Relaxed structures: P-6m2 MoP(10-10) on Ia-3 Sc2O3(100)

9 cells of MoP(10-10) on 1 of Sc2O3(100), with [1-210] along [001]; the film is strained by +3.2% and +1.6% in the plane and −1.6% along its normal. The learned potential PET-MAD placed the film on the substrate, for up to three pairs of terminations. DFT then relaxed up to 6 Å on each side of the interface, with the rest of the substrate held and the rest of the film rigid, and the same atoms of each slab alone.

The interface (45 Mo, 96 O, 45 P and 64 Sc atoms), relaxed in r2SCAN+rVV10:
250
Lattice="9.8413 0 0 0 9.8413 0 0 0 48" pbc="T T F"
O 6.272 3.726 6.698
O 8.486 6.121 6.696
Sc 7.379 4.925 7.813
Sc 5.436 2.523 7.856
Sc 9.33 7.316 7.86
Sc 2.461 0.001 8.266
O 3.631 1.706 8.545
O 1.294 8.139 8.543
O 6.395 1.089 8.846
O 8.369 8.752 8.847
O 8.736 3.509 8.851
O 6.023 6.335 8.851
O 1.22 0.989 9.352
O 6.046 3.674 9.368
O 8.712 6.167 9.368
O 3.703 8.853 9.353
Sc 7.507 2.391 10.019
Sc 7.256 7.45 10.02
Sc 5.036 0.363 10.124
Sc 9.727 9.479 10.125
Sc 2.496 2.328 10.218
Sc 9.573 4.614 10.239
Sc 5.191 5.227 10.24
Sc 2.428 7.515 10.219
O 3.816 3.744 11.044
O 1.106 6.099 11.044
O 8.817 1.152 11.102
O 5.946 8.691 11.103
O 3.425 1.072 11.425
O 1.144 3.413 11.354
O 3.778 6.429 11.354
O 1.496 8.77 11.425
O 8.262 3.804 11.506
O 6.502 6.04 11.505
O 6.117 1.499 11.553
O 8.647 8.345 11.553
Sc 2.46 4.919 12.171
Sc 7.38 0 12.256
Sc 9.483 2.446 12.587
Sc 4.604 2.463 12.582
Sc 0.318 7.379 12.582
Sc 5.28 7.397 12.587
Sc 2.46 0 12.956
Sc 7.38 4.921 12.988
O 1.17 1.522 13.647
O 6.091 3.399 13.647
O 8.671 6.442 13.647
O 3.75 8.32 13.647
O 8.32 1.066 13.751
O 3.399 3.855 13.751
O 1.522 5.987 13.751
O 6.442 8.775 13.751
O 3.855 1.17 14.102
O 8.775 3.75 14.102
O 5.987 6.091 14.102
O 1.066 8.671 14.102
Sc 0 0.351 15.041
Sc 2.46 2.46 15.041
Sc 7.381 2.46 15.041
Sc 4.921 4.57 15.041
Sc 0 5.272 15.041
Sc 2.46 7.381 15.041
Sc 7.381 7.381 15.041
Sc 4.921 9.49 15.041
O 5.987 1.17 15.98
O 1.066 3.75 15.98
O 3.855 6.091 15.98
O 8.775 8.671 15.98
O 1.522 1.066 16.331
O 6.442 3.855 16.331
O 8.32 5.987 16.331
O 3.399 8.775 16.331
O 8.671 1.522 16.436
O 3.75 3.399 16.436
O 1.17 6.442 16.436
O 6.091 8.32 16.436
Sc 7.381 0 17.151
Sc 2.46 4.921 17.151
Sc 0.351 2.46 17.502
Sc 5.272 2.46 17.502
Sc 4.57 7.381 17.502
Sc 9.49 7.381 17.502
Sc 2.46 0 17.853
Sc 7.381 4.921 17.853
O 3.75 1.522 18.568
O 8.671 3.399 18.568
O 6.091 6.442 18.568
O 1.17 8.32 18.568
O 6.442 1.066 18.672
O 1.522 3.855 18.672
O 3.399 5.987 18.672
O 8.32 8.775 18.672
O 1.066 1.17 19.023
O 5.987 3.75 19.023
O 8.775 6.091 19.023
O 3.855 8.671 19.023
Sc 4.921 0.351 19.962
Sc 2.46 2.46 19.962
Sc 7.381 2.46 19.962
Sc 0 4.57 19.962
Sc 4.921 5.272 19.962
Sc 2.46 7.381 19.962
Sc 7.381 7.381 19.962
Sc 0 9.49 19.962
O 8.775 1.17 20.901
O 3.855 3.75 20.901
O 1.066 6.091 20.901
O 5.987 8.671 20.901
O 3.399 1.066 21.252
O 8.32 3.855 21.252
O 6.442 5.987 21.252
O 1.522 8.775 21.252
O 6.091 1.522 21.356
O 1.17 3.399 21.356
O 3.75 6.442 21.356
O 8.671 8.32 21.356
Sc 7.381 0 22.042
Sc 2.46 4.921 21.999
Sc 4.564 2.445 22.425
Sc 9.516 2.449 22.428
Sc 0.357 7.397 22.425
Sc 5.246 7.393 22.428
Sc 2.46 0 22.773
Sc 7.381 4.921 22.835
O 1.186 1.511 23.479
O 3.333 3.831 23.5
O 1.588 6.011 23.5
O 3.735 8.332 23.478
O 8.334 1.047 23.567
O 6.428 8.795 23.567
O 6.064 3.424 23.653
O 8.698 6.419 23.653
O 3.893 1.165 23.914
O 8.751 3.723 23.948
O 6.011 6.12 23.948
O 1.027 8.678 23.914
Sc 4.697 4.643 24.727
Sc 0.224 5.199 24.727
Sc 7.414 2.275 24.828
Sc 7.349 7.568 24.828
Sc 0.034 0.33 24.931
Sc 4.888 9.513 24.93
Sc 2.546 2.371 24.965
Sc 2.374 7.472 24.964
O 6.173 1.018 25.759
O 1.084 3.674 25.825
O 3.837 6.169 25.824
O 8.59 8.825 25.76
O 1.49 1.052 26.149
O 3.816 3.523 26.063
O 1.105 6.321 26.063
O 3.431 8.791 26.148
O 8.686 1.644 26.311
O 6.077 8.2 26.312
Sc 2.46 4.922 26.824
Sc 7.382 0.002 26.997
Sc 0.51 2.28 27.279
Sc 4.411 7.562 27.277
O 2.124 3.427 28.233
O 2.798 6.42 28.233
P 8.998 0.056 29.443
P 5.765 9.802 29.444
P 2.46 0.009 29.539
P 5.74 3.289 29.544
P 9.003 3.253 29.542
P 5.758 6.605 29.544
P 9.022 6.569 29.544
P 2.411 3.261 29.791
P 2.508 6.595 29.789
Mo 7.365 1.651 30.536
Mo 7.397 8.207 30.536
Mo 0.761 1.612 30.617
Mo 4.124 1.625 30.574
Mo 4.191 4.901 30.621
Mo 7.381 4.929 30.558
Mo 0.73 4.957 30.621
Mo 0.797 8.232 30.574
Mo 4.158 8.245 30.616
P 7.381 0.008 32.342
P 7.382 3.283 32.349
P 7.38 6.575 32.349
P 4.103 0.026 32.392
P 0.805 3.281 32.4
P 4.106 3.27 32.383
P 0.815 6.588 32.382
P 4.115 6.577 32.399
P 0.817 9.832 32.393
Mo 2.457 1.646 33.277
Mo 5.748 1.648 33.271
Mo 9.013 1.648 33.273
Mo 2.46 4.929 33.267
Mo 5.742 4.928 33.268
Mo 9.02 4.931 33.268
Mo 2.463 8.212 33.277
Mo 5.749 8.211 33.273
Mo 9.014 8.21 33.271
P 2.461 0.008 35.116
P 5.741 0.008 35.116
P 9.022 0.008 35.116
P 2.461 3.289 35.116
P 5.741 3.289 35.116
P 9.022 3.289 35.116
P 2.461 6.569 35.116
P 5.741 6.569 35.116
P 9.022 6.569 35.116
Mo 0.82 1.65 36.023
Mo 4.1 1.65 36.023
Mo 7.381 1.65 36.023
Mo 0.82 4.931 36.023
Mo 4.1 4.931 36.023
Mo 7.381 4.931 36.023
Mo 0.82 8.211 36.023
Mo 4.1 8.211 36.023
Mo 7.381 8.211 36.023
P 0.819 0.011 37.875
P 4.099 0.011 37.875
P 7.379 0.011 37.875
P 0.819 3.292 37.875
P 4.099 3.292 37.875
P 7.379 3.292 37.875
P 0.819 6.572 37.875
P 4.099 6.572 37.875
P 7.379 6.572 37.875
Mo 2.458 1.653 38.768
Mo 5.738 1.653 38.768
Mo 9.018 1.653 38.768
Mo 2.458 4.934 38.768
Mo 5.738 4.934 38.768
Mo 9.018 4.934 38.768
Mo 2.458 8.214 38.768
Mo 5.738 8.214 38.768
Mo 9.018 8.214 38.768
P 2.455 0.014 40.675
P 5.735 0.014 40.675
P 9.015 0.014 40.675
P 2.455 3.295 40.675
P 5.735 3.295 40.675
P 9.015 3.295 40.675
P 2.455 6.575 40.675
P 5.735 6.575 40.675
P 9.015 6.575 40.675
Mo 0.813 1.655 41.297
Mo 4.093 1.655 41.297
Mo 7.374 1.655 41.297
Mo 0.813 4.936 41.297
Mo 4.093 4.936 41.297
Mo 7.374 4.936 41.297
Mo 0.813 8.216 41.297
Mo 4.093 8.216 41.297
Mo 7.374 8.216 41.297

The slab of Ia-3 Sc2O3(100) alone (96 O and 64 Sc atoms), relaxed in r2SCAN+rVV10:
160
Lattice="9.8413 0 0 0 9.8413 0 0 0 35.84" pbc="T T F"
O 6.272 3.726 7.115
O 8.486 6.121 7.114
Sc 7.379 4.925 8.23
Sc 5.436 2.523 8.273
Sc 9.33 7.316 8.277
Sc 2.461 0.001 8.683
O 3.631 1.706 8.962
O 1.294 8.139 8.96
O 6.395 1.089 9.263
O 8.736 3.509 9.269
O 6.023 6.335 9.268
O 8.369 8.752 9.264
O 1.22 0.989 9.769
O 6.046 3.674 9.786
O 8.712 6.167 9.785
O 3.703 8.853 9.77
Sc 7.507 2.391 10.436
Sc 7.256 7.45 10.437
Sc 5.036 0.363 10.541
Sc 9.727 9.479 10.543
Sc 2.496 2.328 10.635
Sc 2.428 7.515 10.637
Sc 9.573 4.614 10.656
Sc 5.191 5.227 10.657
O 8.817 1.152 11.52
O 3.816 3.744 11.462
O 1.106 6.099 11.461
O 5.946 8.691 11.521
O 3.425 1.072 11.842
O 1.144 3.413 11.771
O 3.778 6.429 11.772
O 1.496 8.77 11.843
O 8.262 3.804 11.923
O 6.502 6.04 11.922
O 6.117 1.499 11.971
O 8.647 8.345 11.97
Sc 2.46 4.919 12.588
Sc 7.38 0 12.674
Sc 9.483 2.446 13.005
Sc 4.604 2.463 12.999
Sc 0.318 7.379 12.999
Sc 5.28 7.397 13.004
Sc 2.46 0 13.374
Sc 7.38 4.921 13.406
O 1.17 1.522 14.064
O 6.091 3.399 14.064
O 8.671 6.442 14.064
O 3.75 8.32 14.064
O 8.32 1.066 14.169
O 3.399 3.855 14.169
O 1.522 5.987 14.169
O 6.442 8.775 14.169
O 3.855 1.17 14.52
O 8.775 3.75 14.52
O 5.987 6.091 14.52
O 1.066 8.671 14.52
Sc 0 0.351 15.459
Sc 2.46 2.46 15.459
Sc 7.381 2.46 15.459
Sc 4.921 4.57 15.459
Sc 0 5.272 15.459
Sc 2.46 7.381 15.459
Sc 7.381 7.381 15.459
Sc 4.921 9.49 15.459
O 5.987 1.17 16.398
O 1.066 3.75 16.398
O 3.855 6.091 16.398
O 8.775 8.671 16.398
O 1.522 1.066 16.749
O 6.442 3.855 16.749
O 8.32 5.987 16.749
O 3.399 8.775 16.749
O 8.671 1.522 16.853
O 3.75 3.399 16.853
O 1.17 6.442 16.853
O 6.091 8.32 16.853
Sc 7.381 0 17.568
Sc 2.46 4.921 17.568
Sc 0.351 2.46 17.919
Sc 5.272 2.46 17.919
Sc 4.57 7.381 17.919
Sc 9.49 7.381 17.919
Sc 2.46 0 18.27
Sc 7.381 4.921 18.27
O 3.75 1.522 18.985
O 8.671 3.399 18.985
O 6.091 6.442 18.985
O 1.17 8.32 18.985
O 6.442 1.066 19.089
O 1.522 3.855 19.089
O 3.399 5.987 19.089
O 8.32 8.775 19.089
O 1.066 1.17 19.441
O 5.987 3.75 19.441
O 8.775 6.091 19.441
O 3.855 8.671 19.441
Sc 4.921 0.351 20.379
Sc 2.46 2.46 20.379
Sc 7.381 2.46 20.379
Sc 0 4.57 20.379
Sc 4.921 5.272 20.379
Sc 2.46 7.381 20.379
Sc 7.381 7.381 20.379
Sc 0 9.49 20.379
O 8.775 1.17 21.318
O 3.855 3.75 21.318
O 1.066 6.091 21.318
O 5.987 8.671 21.318
O 3.399 1.066 21.669
O 8.32 3.855 21.669
O 6.442 5.987 21.669
O 1.522 8.775 21.669
O 6.091 1.522 21.774
O 1.17 3.399 21.774
O 3.75 6.442 21.774
O 8.671 8.32 21.774
Sc 2.46 4.921 22.435
Sc 7.381 0 22.466
Sc 4.562 2.443 22.842
Sc 9.52 2.465 22.846
Sc 0.358 7.398 22.842
Sc 5.241 7.376 22.846
Sc 2.46 0 23.174
Sc 7.381 4.921 23.256
O 1.191 1.506 23.869
O 3.338 3.809 23.921
O 1.582 6.032 23.921
O 3.728 8.336 23.868
O 8.341 1.071 23.991
O 6.42 8.77 23.991
O 6.06 3.412 24.065
O 8.7 6.429 24.064
O 3.892 1.149 24.324
O 1.028 8.692 24.323
O 8.734 3.741 24.38
O 6.027 6.099 24.38
Sc 7.413 2.316 25.21
Sc 4.655 4.608 25.19
Sc 0.265 5.233 25.19
Sc 7.348 7.524 25.211
Sc 0.108 0.368 25.302
Sc 4.811 9.473 25.301
Sc 2.577 2.397 25.406
Sc 2.342 7.445 25.406
O 6.149 0.976 26.071
O 1.117 3.674 26.056
O 3.802 6.168 26.055
O 8.612 8.864 26.071
O 1.477 1.096 26.574
O 3.82 3.503 26.577
O 1.098 6.339 26.576
O 3.443 8.745 26.573
O 8.557 1.702 26.861
O 6.205 8.137 26.863
Sc 7.38 -0.001 27.181
Sc 0.514 2.516 27.577
Sc 2.459 4.92 27.621
Sc 4.405 7.324 27.576
O 1.367 3.717 28.731
O 3.553 6.124 28.73

The strained slab of P-6m2 MoP(10-10) alone (45 Mo and 45 P atoms), relaxed in r2SCAN+rVV10:
90
Lattice="9.8413 0 0 0 9.8413 0 0 0 25.6" pbc="T T F"
P 2.464 0.007 6.961
P 5.744 0.013 6.959
P 9.022 0.016 6.957
P 2.46 3.294 6.959
P 5.741 3.299 6.961
P 9.024 3.292 6.957
P 2.462 6.574 6.957
P 5.742 6.574 6.958
P 9.023 6.574 6.958
Mo 0.822 1.656 7.962
Mo 4.102 1.653 7.961
Mo 7.382 1.651 7.962
Mo 0.822 4.933 7.963
Mo 4.102 4.934 7.962
Mo 7.386 4.935 7.962
Mo 0.818 8.213 7.962
Mo 4.102 8.214 7.963
Mo 7.382 8.215 7.963
P 0.821 0.013 9.745
P 4.103 0.014 9.746
P 7.383 0.014 9.748
P 0.821 3.293 9.748
P 4.101 3.293 9.746
P 7.383 3.294 9.745
P 0.822 6.575 9.747
P 4.102 6.574 9.748
P 7.382 6.573 9.747
Mo 2.462 1.653 10.648
Mo 5.742 1.653 10.648
Mo 9.023 1.653 10.648
Mo 2.461 4.934 10.648
Mo 5.742 4.934 10.648
Mo 9.023 4.933 10.648
Mo 2.462 8.214 10.648
Mo 5.743 8.214 10.648
Mo 9.023 8.215 10.648
P 2.462 0.013 12.488
P 5.743 0.013 12.488
P 9.023 0.013 12.488
P 2.462 3.293 12.488
P 5.743 3.293 12.488
P 9.023 3.293 12.488
P 2.462 6.574 12.488
P 5.743 6.574 12.488
P 9.023 6.574 12.488
Mo 0.821 1.655 13.395
Mo 4.102 1.655 13.395
Mo 7.382 1.655 13.395
Mo 0.821 4.935 13.395
Mo 4.102 4.935 13.395
Mo 7.382 4.935 13.395
Mo 0.821 8.216 13.395
Mo 4.102 8.216 13.395
Mo 7.382 8.216 13.395
P 0.82 0.016 15.247
P 4.1 0.016 15.247
P 7.381 0.016 15.247
P 0.82 3.296 15.247
P 4.1 3.296 15.247
P 7.381 3.296 15.247
P 0.82 6.577 15.247
P 4.1 6.577 15.247
P 7.381 6.577 15.247
Mo 2.459 1.658 16.14
Mo 5.74 1.658 16.14
Mo 9.02 1.658 16.14
Mo 2.459 4.938 16.14
Mo 5.74 4.938 16.14
Mo 9.02 4.938 16.14
Mo 2.459 8.219 16.14
Mo 5.74 8.219 16.14
Mo 9.02 8.219 16.14
P 2.456 0.019 18.047
P 5.737 0.019 18.047
P 9.017 0.019 18.047
P 2.456 3.299 18.047
P 5.737 3.299 18.047
P 9.017 3.299 18.047
P 2.456 6.58 18.047
P 5.737 6.58 18.047
P 9.017 6.58 18.047
Mo 0.814 1.66 18.669
Mo 4.095 1.66 18.669
Mo 7.375 1.66 18.669
Mo 0.814 4.94 18.669
Mo 4.095 4.94 18.669
Mo 7.375 4.94 18.669
Mo 0.814 8.221 18.669
Mo 4.095 8.221 18.669
Mo 7.375 8.221 18.669

The interface (45 Mo, 96 O, 45 P and 64 Sc atoms), relaxed in r2SCAN+rVV10:
250
Lattice="9.8413 0 0 0 9.8413 0 0 0 48" pbc="T T F"
O 8.388 6.138 6.805
Sc 4.569 7.184 7.996
Sc 9.37 7.322 7.969
Sc 7.641 4.934 8.183
Sc 2.415 0.118 8.324
O 1.343 8.156 8.518
O 3.66 1.528 8.811
O 6.145 6.564 8.788
O 8.879 3.501 8.874
O 3.496 5.941 8.907
O 6.584 0.968 9.003
O 3.908 8.7 9.021
O 8.446 8.693 8.967
O 6.215 3.91 9.265
O 1.175 1.056 9.422
O 8.749 6.106 9.463
Sc 5.095 0.454 10.017
Sc 7.415 2.397 9.977
Sc 5.031 5.153 10.209
Sc 2.434 7.289 10.198
Sc 2.573 2.319 10.306
Sc 7.355 7.495 10.27
Sc 9.763 9.535 10.257
Sc 9.694 4.529 10.367
O 3.891 3.724 11.15
O 1.097 6.072 11.12
O 5.934 8.697 11.149
O 8.801 1.177 11.182
O 1.532 8.728 11.428
O 3.427 1.044 11.517
O 1.197 3.401 11.478
O 6.449 6.015 11.501
O 6.106 1.559 11.578
O 8.313 3.835 11.563
O 3.746 6.428 11.572
O 8.649 8.365 11.662
Sc 7.33 0.061 12.313
Sc 2.495 4.914 12.299
Sc 5.262 7.389 12.644
Sc 4.619 2.433 12.663
Sc 9.478 2.442 12.665
Sc 0.35 7.385 12.662
Sc 7.369 4.925 13.022
Sc 2.473 9.826 13
O 1.17 1.522 13.716
O 6.091 3.399 13.716
O 8.671 6.442 13.716
O 3.75 8.32 13.716
O 8.32 1.066 13.82
O 3.399 3.855 13.82
O 1.522 5.987 13.82
O 6.442 8.775 13.82
O 3.855 1.17 14.171
O 8.775 3.75 14.171
O 5.987 6.091 14.171
O 1.066 8.671 14.171
Sc 0 0.351 15.11
Sc 2.46 2.46 15.11
Sc 7.381 2.46 15.11
Sc 4.921 4.57 15.11
Sc 0 5.272 15.11
Sc 2.46 7.381 15.11
Sc 7.381 7.381 15.11
Sc 4.921 9.49 15.11
O 5.987 1.17 16.049
O 1.066 3.75 16.049
O 3.855 6.091 16.049
O 8.775 8.671 16.049
O 1.522 1.066 16.4
O 6.442 3.855 16.4
O 8.32 5.987 16.4
O 3.399 8.775 16.4
O 8.671 1.522 16.505
O 3.75 3.399 16.505
O 1.17 6.442 16.505
O 6.091 8.32 16.505
Sc 7.381 0 17.219
Sc 2.46 4.921 17.219
Sc 0.351 2.46 17.57
Sc 5.272 2.46 17.57
Sc 4.57 7.381 17.57
Sc 9.49 7.381 17.57
Sc 2.46 0 17.922
Sc 7.381 4.921 17.922
O 3.75 1.522 18.636
O 8.671 3.399 18.636
O 6.091 6.442 18.636
O 1.17 8.32 18.636
O 6.442 1.066 18.741
O 1.522 3.855 18.741
O 3.399 5.987 18.741
O 8.32 8.775 18.741
O 1.066 1.17 19.092
O 5.987 3.75 19.092
O 8.775 6.091 19.092
O 3.855 8.671 19.092
Sc 4.921 0.351 20.031
Sc 2.46 2.46 20.031
Sc 7.381 2.46 20.031
Sc 0 4.57 20.031
Sc 4.921 5.272 20.031
Sc 2.46 7.381 20.031
Sc 7.381 7.381 20.031
Sc 0 9.49 20.031
O 8.775 1.17 20.97
O 3.855 3.75 20.97
O 1.066 6.091 20.97
O 5.987 8.671 20.97
O 3.399 1.066 21.321
O 8.32 3.855 21.321
O 6.442 5.987 21.321
O 1.522 8.775 21.321
O 6.091 1.522 21.425
O 1.17 3.399 21.425
O 3.75 6.442 21.425
O 8.671 8.32 21.425
Sc 7.368 0.012 22.128
Sc 2.473 4.919 22.124
Sc 4.568 2.456 22.482
Sc 9.493 2.458 22.485
Sc 0.358 7.402 22.483
Sc 5.229 7.408 22.491
Sc 7.372 4.944 22.847
Sc 2.483 9.81 22.838
O 1.183 1.498 23.512
O 6.089 3.433 23.521
O 1.526 6.002 23.581
O 3.73 8.309 23.569
O 6.414 8.804 23.629
O 8.295 1.095 23.659
O 3.397 3.83 23.652
O 8.66 6.451 23.69
O 3.905 1.167 23.994
O 8.759 3.76 24.036
O 5.973 6.122 23.998
O 1.019 8.681 23.97
Sc 0.159 5.312 24.795
Sc 9.836 0.31 24.914
Sc 2.503 2.361 24.902
Sc 7.343 2.499 24.89
Sc 4.878 4.652 24.916
Sc 7.278 7.553 24.871
Sc 2.424 7.512 25.125
Sc 4.772 9.433 25.121
O 1.155 3.768 25.733
O 3.661 5.973 25.79
O 8.634 8.781 25.805
O 5.961 1.166 26.081
O 1.371 1.171 26.185
O 6.377 3.879 26.187
O 3.259 8.916 26.158
O 1.052 6.378 26.251
O 6.131 8.333 26.322
O 8.559 1.629 26.376
O 3.704 3.31 26.398
Sc 2.369 5.007 26.857
Sc 7.355 9.711 26.952
Sc 0.311 2.465 27.059
Sc 5.328 2.657 27.228
O 0.624 4.335 28.211
P 3.714 1.41 29.483
P 6.922 1.383 29.493
P 6.961 4.625 29.512
P 3.702 4.672 29.506
P 3.692 7.935 29.477
P 0.4 7.971 29.484
P 6.975 8.014 29.491
P 0.392 1.364 29.591
P 0.424 4.641 29.727
Mo 2.08 6.347 30.547
Mo 5.338 6.32 30.509
Mo 8.571 6.328 30.52
Mo 2.055 9.572 30.541
Mo 5.3 9.583 30.523
Mo 2.113 2.996 30.584
Mo 5.324 3.041 30.555
Mo 8.55 3.011 30.574
Mo 8.598 9.575 30.554
P 2.051 1.378 32.341
P 5.328 1.378 32.334
P 2.061 4.676 32.341
P 5.324 4.689 32.324
P 8.594 4.679 32.329
P 2.041 7.948 32.325
P 5.325 7.946 32.31
P 8.614 7.94 32.323
P 8.601 1.381 32.354
Mo 0.406 3.026 33.231
Mo 3.685 3.03 33.231
Mo 6.966 3.029 33.233
Mo 0.405 6.311 33.226
Mo 3.688 6.313 33.23
Mo 6.964 6.312 33.228
Mo 0.409 9.581 33.227
Mo 3.686 9.586 33.224
Mo 6.965 9.585 33.23
P 0.406 1.388 35.072
P 3.687 1.388 35.072
P 6.967 1.388 35.072
P 0.406 4.668 35.072
P 3.687 4.668 35.072
P 6.967 4.668 35.072
P 0.406 7.948 35.072
P 3.687 7.948 35.072
P 6.967 7.948 35.072
Mo 2.046 3.029 35.978
Mo 5.326 3.029 35.978
Mo 8.607 3.029 35.978
Mo 2.046 6.31 35.978
Mo 5.326 6.31 35.978
Mo 8.607 6.31 35.978
Mo 2.046 9.59 35.978
Mo 5.326 9.59 35.978
Mo 8.607 9.59 35.978
P 2.044 1.391 37.831
P 5.325 1.391 37.831
P 8.605 1.391 37.831
P 2.044 4.671 37.831
P 5.325 4.671 37.831
P 8.605 4.671 37.831
P 2.044 7.952 37.831
P 5.325 7.952 37.831
P 8.605 7.952 37.831
Mo 0.403 3.032 38.724
Mo 3.684 3.032 38.724
Mo 6.964 3.032 38.724
Mo 0.403 6.313 38.724
Mo 3.684 6.313 38.724
Mo 6.964 6.313 38.724
Mo 0.403 9.593 38.724
Mo 3.684 9.593 38.724
Mo 6.964 9.593 38.724
P 0.4 1.393 40.631
P 3.68 1.393 40.631
P 6.961 1.393 40.631
P 0.4 4.674 40.631
P 3.68 4.674 40.631
P 6.961 4.674 40.631
P 0.4 7.954 40.631
P 3.68 7.954 40.631
P 6.961 7.954 40.631
Mo 2.039 3.035 41.253
Mo 5.319 3.035 41.253
Mo 8.6 3.035 41.253
Mo 2.039 6.315 41.253
Mo 5.319 6.315 41.253
Mo 8.6 6.315 41.253
Mo 2.039 9.595 41.253
Mo 5.319 9.595 41.253
Mo 8.6 9.595 41.253

The slab of Ia-3 Sc2O3(100) alone (96 O and 64 Sc atoms), relaxed in r2SCAN+rVV10:
160
Lattice="9.8413 0 0 0 9.8413 0 0 0 34.56" pbc="T T F"
O 8.388 6.138 6.514
Sc 4.569 7.184 7.705
Sc 9.37 7.322 7.677
Sc 7.641 4.934 7.892
Sc 2.415 0.118 8.033
O 1.343 8.156 8.226
O 3.66 1.528 8.52
O 6.145 6.564 8.496
O 8.879 3.501 8.582
O 3.496 5.941 8.615
O 6.584 0.968 8.712
O 3.908 8.7 8.73
O 8.446 8.693 8.676
O 6.215 3.91 8.974
O 1.175 1.056 9.131
O 8.749 6.106 9.171
Sc 5.095 0.454 9.725
Sc 7.415 2.397 9.686
Sc 5.031 5.153 9.917
Sc 2.434 7.289 9.906
Sc 2.573 2.319 10.015
Sc 7.355 7.495 9.978
Sc 9.763 9.535 9.966
Sc 9.694 4.529 10.075
O 1.097 6.072 10.829
O 8.801 1.177 10.891
O 3.891 3.724 10.858
O 5.934 8.697 10.858
O 1.532 8.728 11.137
O 3.427 1.044 11.226
O 1.197 3.401 11.186
O 6.449 6.015 11.209
O 6.106 1.559 11.287
O 8.313 3.835 11.272
O 3.746 6.428 11.28
O 8.649 8.365 11.371
Sc 7.33 0.061 12.021
Sc 2.495 4.914 12.008
Sc 4.619 2.433 12.371
Sc 9.478 2.442 12.374
Sc 0.35 7.385 12.371
Sc 5.262 7.389 12.353
Sc 7.369 4.925 12.731
Sc 2.473 9.826 12.708
O 1.17 1.522 13.425
O 6.091 3.399 13.425
O 8.671 6.442 13.425
O 3.75 8.32 13.425
O 8.32 1.066 13.529
O 3.399 3.855 13.529
O 1.522 5.987 13.529
O 6.442 8.775 13.529
O 3.855 1.17 13.88
O 8.775 3.75 13.88
O 5.987 6.091 13.88
O 1.066 8.671 13.88
Sc 0 0.351 14.819
Sc 2.46 2.46 14.819
Sc 7.381 2.46 14.819
Sc 4.921 4.57 14.819
Sc 0 5.272 14.819
Sc 2.46 7.381 14.819
Sc 7.381 7.381 14.819
Sc 4.921 9.49 14.819
O 5.987 1.17 15.758
O 1.066 3.75 15.758
O 3.855 6.091 15.758
O 8.775 8.671 15.758
O 1.522 1.066 16.109
O 6.442 3.855 16.109
O 8.32 5.987 16.109
O 3.399 8.775 16.109
O 8.671 1.522 16.213
O 3.75 3.399 16.213
O 1.17 6.442 16.213
O 6.091 8.32 16.213
Sc 7.381 0 16.928
Sc 2.46 4.921 16.928
Sc 0.351 2.46 17.279
Sc 5.272 2.46 17.279
Sc 4.57 7.381 17.279
Sc 9.49 7.381 17.279
Sc 2.46 0 17.63
Sc 7.381 4.921 17.63
O 3.75 1.522 18.345
O 8.671 3.399 18.345
O 6.091 6.442 18.345
O 1.17 8.32 18.345
O 6.442 1.066 18.449
O 1.522 3.855 18.449
O 3.399 5.987 18.449
O 8.32 8.775 18.449
O 1.066 1.17 18.801
O 5.987 3.75 18.801
O 8.775 6.091 18.801
O 3.855 8.671 18.801
Sc 4.921 0.351 19.739
Sc 2.46 2.46 19.739
Sc 7.381 2.46 19.739
Sc 0 4.57 19.739
Sc 4.921 5.272 19.739
Sc 2.46 7.381 19.739
Sc 7.381 7.381 19.739
Sc 0 9.49 19.739
O 8.775 1.17 20.678
O 3.855 3.75 20.678
O 1.066 6.091 20.678
O 5.987 8.671 20.678
O 3.399 1.066 21.03
O 8.32 3.855 21.03
O 6.442 5.987 21.03
O 1.522 8.775 21.03
O 6.091 1.522 21.134
O 1.17 3.399 21.134
O 3.75 6.442 21.134
O 8.671 8.32 21.134
Sc 7.368 0.015 21.849
Sc 2.473 4.92 21.829
Sc 4.575 2.453 22.206
Sc 9.49 2.46 22.188
Sc 0.361 7.4 22.192
Sc 5.228 7.403 22.193
Sc 2.505 9.784 22.545
Sc 7.351 4.929 22.556
O 1.188 1.483 23.187
O 6.097 3.409 23.274
O 1.534 6.005 23.291
O 3.737 8.278 23.28
O 6.42 8.795 23.335
O 8.302 1.111 23.417
O 3.392 3.832 23.352
O 8.648 6.441 23.375
O 3.903 1.151 23.701
O 8.747 3.765 23.733
O 5.955 6.115 23.707
O 1.043 8.668 23.676
Sc 0.153 5.308 24.49
Sc 0.076 0.314 24.598
Sc 2.482 2.355 24.586
Sc 7.401 2.54 24.644
Sc 7.273 7.525 24.556
Sc 4.813 4.684 24.651
Sc 4.753 9.399 24.826
Sc 2.428 7.447 24.88
O 1.096 3.736 25.398
O 8.659 8.795 25.428
O 3.623 5.926 25.588
O 5.945 1.153 25.797
O 3.262 8.884 25.849
O 1.397 1.154 25.876
O 6.35 3.899 25.944
O 0.96 6.342 25.983
O 6.179 8.322 26.044
O 3.703 3.268 26.069
O 8.503 1.69 26.326
Sc 7.424 9.731 26.528
Sc 2.201 4.904 26.673
Sc 0.469 2.508 26.894
Sc 5.286 2.652 26.85
O 1.436 3.715 28.051
